Relaxed structures: Fm-3m Au(100) on Pnma GaO2H(100)

3 cells of Au(100) on 2 of GaO2H(100), with [011] along [010]; the film is strained by +2.7% and +2.1% in the plane and −4.5% along its normal. The learned potential PET-MAD placed the film on the substrate, for up to three pairs of terminations. DFT then relaxed up to 6 Å on each side of the interface, with the rest of the substrate held and the rest of the film rigid, and the same atoms of each slab alone.

The interface (Au18Ga16H16O32), relaxed in r2SCAN+rVV10:
82
Lattice="2.968 0 0 0 8.9584 0 0 0 44.8" pbc="T T F"
O 0.743 0.598 6.964
O 0.743 5.077 6.964
H 0.743 1.562 7.131
H 0.743 6.041 7.131
Ga 2.225 4.251 7.958
Ga 2.225 8.73 7.958
O 0.741 3.043 8.338
O 0.741 7.522 8.338
O 2.224 0.855 9.514
O 2.224 5.334 9.514
Ga 0.74 1.997 9.958
Ga 0.74 6.477 9.958
H 2.225 4.064 10.49
H 2.225 8.543 10.49
O 2.227 3.116 10.816
O 2.227 7.595 10.816
O 0.742 1.352 11.918
O 0.742 5.831 11.918
H 0.742 0.406 12.265
H 0.742 4.886 12.265
Ga 2.226 2.479 12.768
Ga 2.226 6.959 12.768
O 0.742 3.614 13.259
O 0.742 8.094 13.259
O 2.226 1.375 14.363
O 2.226 5.854 14.363
Ga 0.742 0.24 14.854
Ga 0.742 4.719 14.854
H 2.226 2.646 15.356
H 2.226 7.125 15.356
O 2.226 3.592 15.703
O 2.226 8.071 15.703
O 0.742 0.887 16.8
O 0.742 5.367 16.8
H 0.742 1.833 17.147
H 0.742 6.313 17.147
Ga 2.226 4.239 17.649
Ga 2.226 8.719 17.649
O 0.742 3.105 18.141
O 0.742 7.584 18.141
O 2.226 0.865 19.244
O 2.226 5.344 19.244
Ga 0.742 2 19.735
Ga 0.742 6.479 19.735
H 2.226 4.073 20.238
H 2.226 8.552 20.238
O 2.226 3.127 20.585
O 2.226 7.606 20.585
O 0.743 1.362 21.69
O 0.742 5.839 21.677
H 0.744 0.411 22.008
H 0.741 4.889 21.988
Ga 2.226 6.965 22.528
Ga 2.227 2.468 22.559
O 0.743 3.612 23.001
O 0.742 8.094 22.991
O 2.225 5.902 24.138
O 2.228 1.401 24.165
Ga 0.742 4.709 24.538
Ga 0.744 0.218 24.561
H 2.228 7.303 25.227
O 2.226 3.903 25.533
O 2.229 8.256 25.49
H 2.225 2.927 25.566
Au 2.308 4.857 28.05
Au 2.312 1.762 28.058
Au 2.308 7.775 28.051
Au 0.825 3.31 29.92
Au 0.825 0.297 29.976
Au 0.822 6.3 29.965
Au 2.308 1.823 31.899
Au 2.307 4.782 31.902
Au 2.307 7.779 31.925
Au 0.823 0.315 33.857
Au 0.823 3.301 33.857
Au 0.823 6.287 33.857
Au 2.308 1.804 35.841
Au 2.308 4.791 35.841
Au 2.308 7.777 35.841
Au 0.827 0.313 37.786
Au 0.827 3.299 37.786
Au 0.827 6.285 37.786

The strained slab of Fm-3m Au(100) alone (Au18), relaxed in r2SCAN+rVV10:
18
Lattice="2.968 0 0 0 8.9584 0 0 0 23.04" pbc="T T F"
Au 2.307 1.82 6.71
Au 2.307 4.806 6.71
Au 2.307 7.792 6.71
Au 0.823 0.327 8.606
Au 0.823 3.313 8.606
Au 0.823 6.299 8.606
Au 2.306 1.82 10.56
Au 2.306 4.806 10.56
Au 2.306 7.793 10.56
Au 0.822 0.327 12.508
Au 0.822 3.313 12.508
Au 0.822 6.3 12.508
Au 2.307 1.817 14.492
Au 2.307 4.803 14.492
Au 2.307 7.789 14.492
Au 0.826 0.325 16.438
Au 0.826 3.311 16.438
Au 0.826 6.297 16.438
